Relaxed structures: amorphous Al44B31Ca17Si8 oxide

A learned potential made each cell by melting and quenching, and DFT then relaxed it at 0 K.

A cell of the glass, with its volume free (Al18B12Ca7O58Si3), relaxed in r2SCAN+rVV10:
98
Lattice="10.5954 0 0 0 10.5954 0 0 0 10.5954" pbc="T T T"
Si 4.898 5.921 0.062
O 5.594 0.012 0.247
O 6.323 5.101 0.19
O 2.852 10.508 0.24
Al 6.31 3.32 0.277
O 8.962 5.555 0.424
Al 10.253 1.366 0.53
B 1.629 10.099 0.705
Al 10.355 6.443 0.795
O 3.712 5.168 0.871
O 5.117 7.299 0.893
O 9.805 8.04 1.308
Al 4.282 0.017 1.355
O 8.783 0.851 1.356
Ca 3.06 3.109 1.415
O 0.882 2.162 1.455
Al 7.679 5.321 1.545
Ca 2.738 7.074 1.48
O 7.356 3.525 1.748
O 1.571 9.276 1.803
O 7.283 8.986 1.903
O 0.79 5.967 2.211
Al 6.001 7.866 2.31
Al 8.391 2.305 2.421
O 4.476 9.149 2.38
O 4.054 1.294 2.484
Al 0.089 8.745 2.592
B 0.607 2.801 2.69
Al 8.034 10.274 2.744
O 6.769 6.242 2.799
O 9.888 2.794 3.122
O 9.059 5.545 3.233
O 1.647 3.392 3.286
O 9.756 10.07 3.331
O 7.389 1.261 3.371
B 3.667 8.982 3.515
Si 10.543 6.103 3.595
O 3.211 7.667 3.708
O 0.154 7.687 4.009
Al 4.103 1.253 4.274
O 4.586 3.006 4.379
Al 7.716 5.612 4.407
O 5.676 7.936 4.434
O 3.477 9.973 4.375
O 1 0.209 4.51
O 7.496 9.745 4.537
B 10.342 10.343 4.576
B 5.196 4.149 4.692
O 4.363 5.251 4.762
Al 4.26 6.944 4.931
Al 6.985 0.831 5.004
O 6.575 4.292 4.96
O 0.38 5.361 4.996
Ca 2.444 3.767 5.31
O 7.974 7.112 5.33
Si 7.023 8.378 5.262
O 5.365 0.689 5.405
O 2.709 1.497 5.427
B 1.934 0.383 5.556
O 8.796 4.549 5.723
B 10.169 4.491 5.768
O 9.763 10.02 5.758
O 8.078 1.678 6.103
O 3.881 7.391 6.539
Ca 0.515 8.234 6.506
Al 7.548 3.417 6.594
O 0.292 3.682 6.561
Ca 4.283 9.729 6.599
O 1.975 10.149 6.662
O 6.581 8.874 6.782
Al 9.22 0.582 6.957
O 6.069 3.187 7.448
O 2.8 4.781 7.527
O 10.551 1.282 7.764
Al 3.322 6.423 7.901
B 7.128 9.433 7.916
O 3.367 2.512 7.996
O 8.277 10.129 8.006
O 8.707 3.422 8.101
Al 10.513 3 8.167
B 2.568 3.613 8.208
O 1.855 7.395 8.158
O 5.069 0.482 8.52
Al 5.047 2.333 8.54
Ca 1.977 0.771 8.667
O 10.264 8.033 8.755
O 1.448 3.348 8.971
B 0.83 7.411 9.098
O 6.464 9.252 9.123
O 4.486 6.309 9.159
B 8.484 2.803 9.326
B 5.67 10.357 9.542
O 7.322 2.4 9.811
O 9.714 2.523 9.911
O 4.786 2.77 10.283
O 1.094 6.796 10.307
Ca 8.681 9.05 10.302
O 0.507 10.517 10.565

A cell of the glass, with its volume free (Al17B13Ca7O58Si3), relaxed in r2SCAN+rVV10:
98
Lattice="10.7754 0 0 0 10.7754 0 0 0 10.7754" pbc="T T T"
Ca 3.117 3.957 0.038
B 8.267 2.319 0.118
O 0.644 5.659 0.236
O 7.938 0.988 0.276
O 9.088 6.029 0.582
Al 7.463 6.935 0.744
O 3.186 6.463 1.088
O 10.438 10.009 1.054
O 7.957 3.156 1.188
O 5.928 7.761 1.314
Al 6.083 3.538 1.455
Al 1.479 6.55 1.501
O 1.117 8.221 1.498
O 8.02 8.6 1.541
B 0.906 9.552 1.528
B 6.581 8.912 1.637
Al 8.594 4.71 1.694
O 6.937 5.381 1.672
Al 7.169 0.798 1.911
O 6.124 10.129 1.898
O 4.511 4.135 1.97
Al 9.259 9.631 2.311
O 1.748 10.303 2.303
O 6.138 2.063 2.512
O 1.921 4.194 2.482
O 9.743 4.461 2.856
O 8.44 0.232 2.967
Ca 4.927 6.299 2.952
Al 3.418 3.514 3.163
O 0.263 1.744 3.265
O 1.336 6.322 3.271
Al 1.76 0.917 3.371
O 3.243 1.819 3.46
B 1.364 4.975 3.491
O 10.125 9.005 3.718
Al 10.457 3.259 3.802
Ca 1.754 8.467 4.014
O 3.991 7.957 4.29
Ca 5.237 1.135 4.38
O 3.86 4.491 4.523
O 8.441 7.087 4.474
O 0.885 4.336 4.615
Ca 9.764 0.455 4.803
O 1.502 0.119 4.966
Si 9.43 8.22 5.008
O 9.359 2.629 5.062
O 6.137 5.526 5.063
B 4.627 8.832 5.094
O 3.954 10.114 5.321
O 5.866 8.706 5.637
Si 4.976 4.559 5.697
Al 7.645 6.112 5.695
O 10.732 7.658 5.84
O 8.688 9.433 5.815
O 5.616 3.047 5.908
O 8.717 4.71 5.949
B 8.73 3.378 5.982
O 6.707 0.566 6.133
Si 2.586 10.567 6.16
Ca 0.189 5.35 6.489
Al 7.054 9.663 6.497
O 1.973 9.277 6.871
Al 6.503 2.029 7.037
O 4.367 5.187 7.028
O 8.221 2.672 7.119
O 2.93 0.975 7.183
O 7.945 6.925 7.185
Al 0.831 8.12 7.395
O 1.751 6.644 7.533
O 0.046 3.398 7.674
Al 3.061 5.627 8.045
O 7.283 9.419 8.271
Al 9.486 2.481 8.362
B 1.137 3.355 8.522
O 2.196 4.146 8.454
Al 8.974 7.156 8.514
O 10.235 8.392 8.474
O 10.251 0.897 8.648
O 5.977 1.913 8.635
Al 3.217 0.589 8.897
B 6.775 8.396 9.007
O 4.305 10.035 8.961
O 9.891 5.795 9.133
O 5.506 8.009 9.188
B 0.727 1.084 9.252
B 4.38 8.803 9.43
O 1.6 0.115 9.499
O 1.099 2.415 9.556
B 5.208 2.37 9.648
O 3.692 5.901 9.66
O 3.889 1.952 9.793
O 7.744 7.673 9.802
Ca 9.243 9.991 9.792
O 8.871 2.92 9.869
O 3.427 8.207 10.225
O 5.643 3.302 10.544
B 10.196 5.819 10.455
B 3.484 6.88 10.578

A cell of the glass, with its volume free (Al18B12Ca7O60Si4), relaxed in r2SCAN+rVV10:
101
Lattice="10.6551 0 0 0 10.6551 0 0 0 10.6551" pbc="T T T"
B 1.982 1.79 0.119
Ca 0.809 9.144 0.053
Al 2.927 3.953 0.349
O 8.92 4.735 0.395
O 3.132 8.774 0.517
Al 5.288 5.307 0.619
B 1.06 6.341 0.652
O 4.671 6.923 0.831
B 6.062 9.727 0.762
O 1.759 5.194 1.007
B 4.281 8.185 0.952
O 2.738 2.35 1.123
O 7.138 10.463 1.189
O 5.253 1.959 1.6
O 5.189 9.121 1.624
Si 8.125 4.295 1.703
O 6.592 4.81 1.707
O 0.571 7.171 1.658
Ca 8.689 8.55 1.749
O 3.996 4.539 1.835
O 10.392 10.057 1.929
Ca 3.13 0.049 1.98
Al 6.808 1.384 1.953
O 8.199 2.637 2.031
Al 2.484 5.133 2.739
Al 4.214 2.792 2.834
B 10.629 0.281 2.899
O 1.154 0.96 3.076
O 8.652 4.958 3.088
B 0.98 6.996 3.063
O 2.576 6.966 3.124
O 7.548 7.516 3.301
O 2.57 3.556 3.496
O 0.805 5.609 3.495
O 3.875 1.204 3.734
O 7.028 1.234 3.707
Al 8.776 2.237 3.792
O 3.287 9.196 3.763
O 9.6 0.633 3.879
Ca 6.49 5.571 3.935
B 3.4 7.853 3.882
O 0.342 7.965 3.851
O 10.335 3.154 3.999
O 5.455 3.453 4.027
Al 1.339 2.429 4.062
Al 9.998 4.887 4.171
B 7.616 8.047 4.539
O 4.434 7.199 4.564
Si 6.342 2.308 4.763
Al 4.098 10.527 4.833
O 8.304 9.127 4.886
B 0.823 8.423 5.031
O 7.81 2.983 5.165
O 5.419 9.548 5.378
Al 9.326 10.353 5.435
O 6.823 7.332 5.53
O 0.261 9.569 5.632
O 1.696 2.462 5.732
O 9.443 5.436 5.714
O 1.89 8.008 5.742
Si 5.358 8.014 5.72
O 5.536 1.543 5.9
O 3.031 10.554 6.26
O 9.197 0.755 6.814
Al 1.672 9.503 6.831
Al 2.334 1.412 6.897
Ca 2.257 4.327 6.981
Si 9.694 6.132 7.165
O 4.68 7.681 7.172
O 5.033 5.295 7.268
Ca 8.686 3.069 7.379
O 0.655 6.059 7.371
O 9.276 7.667 7.39
Al 5.24 1.826 7.582
B 4.295 6.407 7.561
O 1.163 0.414 7.74
O 3.547 2.293 7.786
O 0.463 3.489 7.933
O 6.381 3.009 8.17
O 3.124 6.19 8.213
Al 10.136 0.49 8.294
O 8.822 5.259 8.259
O 7.313 9.481 8.266
O 5.402 0.292 8.38
O 1.877 8.7 8.39
Al 1.614 6.996 8.46
Al 5.566 4.435 8.718
Al 8.689 8.543 8.78
B 6.271 10.013 8.857
B 0.38 2.801 9.051
Ca 3.507 9.99 9.227
O 9.989 1.943 9.285
O 9.86 9.738 9.257
O 6.474 5.47 9.814
Al 8.214 5.799 9.84
O 1.477 2.87 10.001
O 4.293 4.322 9.991
O 0.929 6.779 10.052
O 5.771 9.505 10.091
O 8.492 7.503 10.203
O 1.954 0.484 10.542

A cell of the glass, with its volume free (Al19B13Ca7O61Si3), relaxed in r2SCAN+rVV10:
103
Lattice="10.8613 0 0 0 10.8613 0 0 0 10.8613" pbc="T T T"
O 4.77 1.142 0.036
O 0.46 4.76 0.026
Al 0.472 6.532 0.001
Si 7.162 8.901 0.106
O 6.459 4.212 0.172
O 5.58 8.632 0.162
O 7.374 10.521 0.244
B 2.169 9.501 0.403
Al 3.506 2.287 0.486
O 3.713 4.041 0.635
Al 5.052 5.152 0.617
O 10.061 0.816 0.803
B 10.375 2.14 0.807
O 3.013 8.478 0.753
O 7.435 2.155 0.92
O 9.764 6.716 1.016
B 7.19 3.521 1.07
B 9.348 7.972 1.149
O 10.104 9.076 1.073
O 7.941 8.211 1.4
O 1.739 10.335 1.361
O 1.593 6.726 1.461
B 2.684 7.512 1.681
Al 0.079 10.424 1.697
O 10.85 2.808 1.886
O 2.806 1.96 2.028
Ca 1.899 4.456 2.045
O 5.382 5.992 2.132
O 7.651 4.118 2.223
Ca 8.202 0.324 2.45
Ca 7.581 6.353 2.815
O 3.446 7.35 2.802
B 10.257 3.345 3.041
B 4.813 6.851 3.152
O 10.471 10.786 3.318
O 10.763 4.567 3.353
O 5.847 7.947 3.391
Si 3.114 2.084 3.609
O 9.292 2.702 3.721
O 3.693 3.614 3.734
O 6.962 1.6 3.823
Al 7.59 3.198 3.75
O 4.092 1.012 4.288
O 1.644 1.882 4.313
B 5.817 9.01 4.262
O 6.898 9.882 4.283
Al 0.872 0.343 4.396
O 4.611 6.211 4.436
O 6.641 4.354 4.685
Al 4.86 4.523 4.692
O 1.982 9.791 4.839
Al 10.629 5.32 4.924
O 9.234 6.487 4.857
Ca 2.942 7.593 5.115
O 4.753 9.242 5.12
Al 6.988 0.545 5.177
O 1.422 5.7 5.306
O 9.601 8.739 5.504
Al 4.319 0.023 5.668
B 9.213 7.494 5.836
O 8.615 0.533 6.001
O 9.954 4.288 6.131
O 0.405 0.139 6.193
O 4.051 4.265 6.274
O 5.778 0.728 6.443
Si 1.738 10.042 6.438
Al 9.745 10.123 6.505
O 7.7 2.559 6.601
Al 2.437 5.058 6.584
B 8.766 1.754 6.711
Ca 7.818 4.944 6.678
O 3.086 10.77 6.969
O 8.799 7.16 7.13
O 3.051 6.589 7.172
O 1.318 8.784 7.307
O 9.833 1.939 7.543
Al 10.65 3.542 7.493
O 1.572 3.678 7.507
Al 6.166 2.167 7.615
B 4.635 3.957 7.596
O 6.016 4.016 7.68
O 4.309 2.432 7.899
O 9.48 9.795 8.169
O 3.759 4.616 8.63
Al 9.129 8.121 8.618
Al 2.817 3.082 8.666
O 10.069 4.444 8.869
Al 3.507 6.468 8.859
O 6.924 1.377 9.005
Al 1.295 8.246 8.964
O 4.203 8.304 9.053
Ca 3.735 10.822 9.191
Ca 9.14 0.728 9.497
O 10.573 7.633 9.498
O 7.756 8.236 9.649
O 1.951 6.765 9.655
O 2.435 2.019 9.944
O 1.832 9.661 9.923
B 10.51 4.053 10.086
B 4.836 7.864 10.166
O 4.725 6.464 10.294
O 10.145 2.739 10.455
Al 6.464 1.181 10.675

A cell of the glass, with its volume free (Al17B13Ca7O58Si3), relaxed in r2SCAN+rVV10:
98
Lattice="10.7666 0 0 0 10.7666 0 0 0 10.7666" pbc="T T T"
O 10.724 3.09 0.12
O 2.193 3.847 0.129
Al 10.272 1.291 0.152
O 4.952 8.407 0.312
B 2.048 0.667 0.441
Al 3.248 8.832 0.408
O 3.094 10.549 0.55
Ca 1.941 6.009 0.731
O 10.203 10.24 0.767
O 8.978 5.778 1.056
O 7.266 7.993 1.177
O 1.853 1.445 1.57
Si 5.865 8.674 1.647
Al 2.198 3.145 1.732
O 2.789 7.786 1.699
O 9.512 1.669 1.776
O 5.872 10.286 1.796
Ca 9.802 3.813 2.136
Al 8.263 6.95 2.151
Al 9.713 0.047 2.334
O 3.882 3.053 2.279
Ca 3.838 0.598 2.625
O 1.364 4.404 2.651
O 9.455 7.881 3.037
Al 6.763 0.329 3.099
O 6.572 2.032 3.144
O 5.415 7.946 3.065
O 8.271 10.272 3.192
O 7.346 5.933 3.389
O 2.337 9.602 3.392
B 4.179 3.653 3.454
Al 2.917 7.865 3.523
O 5.453 4.177 3.719
O 3.714 6.136 3.711
O 10.635 10.467 3.817
Al 5.477 6.032 3.925
O 1.432 6.834 3.884
O 9.597 5.394 3.994
Al 2.171 5.179 4.141
Al 10.519 6.965 4.126
O 2.183 1.221 4.222
B 6.157 2.813 4.243
O 5.679 10.457 4.349
Si 1.417 10.556 4.309
O 3.219 3.716 4.447
B 8.316 5.663 4.393
Al 9.049 9.21 4.455
O 5.008 2.114 4.948
O 7.451 8.302 4.871
Al 5.575 8.709 4.869
O 7.187 3.245 5.139
O 3.793 8.566 5.156
Al 3.231 2.058 5.402
O 10.289 8.156 5.368
O 5.81 6.874 5.496
O 1.31 4.897 5.746
O 8.075 6.057 5.678
B 7.183 7.18 5.763
Al 5.521 0.593 5.938
O 1.394 10.099 5.912
O 8.786 10.087 6.03
B 1.068 3.629 6.199
O 3.775 0.501 6.337
B 7.419 2.61 6.348
O 10.522 3.176 6.443
O 2.024 2.702 6.499
Al 3.141 9.561 6.483
O 6.072 9.69 6.638
O 6.824 1.46 6.722
Al 0.188 8.922 6.847
Si 7.647 9.481 6.972
B 9.475 3.879 7.057
O 8.299 3.238 7.201
O 7.569 7.74 7.202
O 1.868 8.263 7.416
O 9.694 5.11 7.567
Al 8.91 6.633 7.857
O 10.269 7.678 7.935
Ca 0.769 1.572 8.025
Ca 1.097 5.881 8.033
O 10.471 10.229 8.079
O 3.779 9.229 8.19
B 2.649 8.592 8.534
O 8.096 9.924 8.517
B 9.284 10.719 8.637
O 1.013 3.71 8.823
O 5.561 6.144 8.918
B 4.328 5.985 9.057
O 3.083 5.912 9.244
O 9.361 1.067 9.376
O 8.496 6.62 9.618
Ca 6.599 7.996 9.554
O 2.197 8.37 9.822
Ca 10.7 8.716 10.01
O 1.217 0.814 10.147
B 1.043 3.553 10.146
O 0.005 6.364 10.374
B 9.428 6.194 10.569

A cell of the glass, with its volume free (Al19B13Ca7O61Si3), relaxed in r2SCAN+rVV10:
103
Lattice="10.6378 0 0 0 10.6378 0 0 0 10.6378" pbc="T T T"
Si 8.914 8.497 0.223
O 5.669 6.875 0.337
B 0.365 10.24 0.293
O 5.207 10.294 0.343
O 7.387 8.905 0.54
O 6.861 1.382 0.792
O 4.897 4.355 1.135
O 2.526 7.781 1.08
O 9.531 7.483 1.301
Ca 3.119 10.159 1.505
O 0.669 10.408 1.63
Ca 7.306 3.618 1.825
Al 5.3 6.605 1.977
O 9.377 4.658 2.347
Ca 6.902 10.273 2.3
O 4.424 1.191 2.504
O 5.29 8.306 2.538
Al 9.82 6.377 2.604
Al 2.295 7.113 2.641
O 9.085 10.032 2.633
Al 4.188 4.247 2.728
B 10.383 10.276 2.708
O 6.752 5.906 2.777
O 3.758 5.993 2.782
B 10.088 3.595 2.86
O 0.811 3.647 3.003
O 0.804 6.492 3.146
O 9.368 2.478 3.296
O 2.457 8.801 3.274
O 5.561 3.218 3.405
B 4.976 1.875 3.457
B 7.342 6.722 3.72
O 8.67 6.878 3.918
B 5.425 8.524 3.926
O 0.329 10.552 3.942
O 3.315 3.571 4.161
O 5.681 9.856 4.268
Al 10.116 1.369 4.465
Al 1.605 3.658 4.536
O 6.434 7.476 4.524
O 5.034 1.603 4.845
O 4.251 7.97 4.794
Si 2.783 8.77 4.818
O 0.766 2.276 5.319
Al 4.805 3.365 5.272
Ca 10.007 8.801 5.429
O 3.03 10.237 5.482
Al 4.803 0.046 5.615
O 5.265 5.052 5.585
O 1.733 7.846 5.594
O 9.065 0.587 5.668
O 1.759 4.931 5.778
Al 5.245 6.799 5.796
O 10.119 4.363 6.488
Al 2.251 6.498 6.578
O 8.034 8.396 6.62
O 5.375 9.505 6.796
B 8.945 4.863 6.906
B 7.867 7.094 6.902
B 8.842 0.853 6.993
O 5.21 3.085 7
B 0.826 4.64 6.96
O 6.621 6.532 7.001
B 2.757 0.032 7.051
Al 0.649 1.997 7.075
O 7.808 4.177 7.051
O 3.919 6.968 7.095
O 3.813 0.973 7.17
Al 6.105 4.635 7.25
O 8.977 6.291 7.186
O 1.417 0.432 7.332
Al 6.972 9.446 7.549
O 10.634 8.577 7.582
O 7.805 0.312 7.716
O 9.68 1.676 7.699
O 1.314 3.481 7.675
O 1.007 5.913 7.69
O 2.901 9.438 7.787
Al 4.425 8.507 8.03
Al 4.512 2.14 8.342
Al 1.224 9.426 8.491
Al 10.409 6.996 8.602
O 6.164 8.534 8.807
O 5.634 4.927 8.897
O 5.737 1.363 9.348
O 1.338 7.725 9.421
O 8.954 7.713 9.437
O 3.596 3.117 9.476
Ca 8.339 1.795 9.639
O 10.063 5.325 9.618
Ca 7.349 6.112 9.692
O 3.924 8.234 9.722
Ca 1.449 3.983 9.812
O 1.369 10.362 10.036
Al 4.412 4.583 10.075
O 2.993 5.699 10.107
B 9.45 4.196 10.158
Si 2.69 7.288 10.215
O 10.156 3.035 10.376
O 8.076 4.114 10.376
Al 5.719 8.598 10.518
O 9.723 9.917 10.544
B 5.887 0.84 10.611
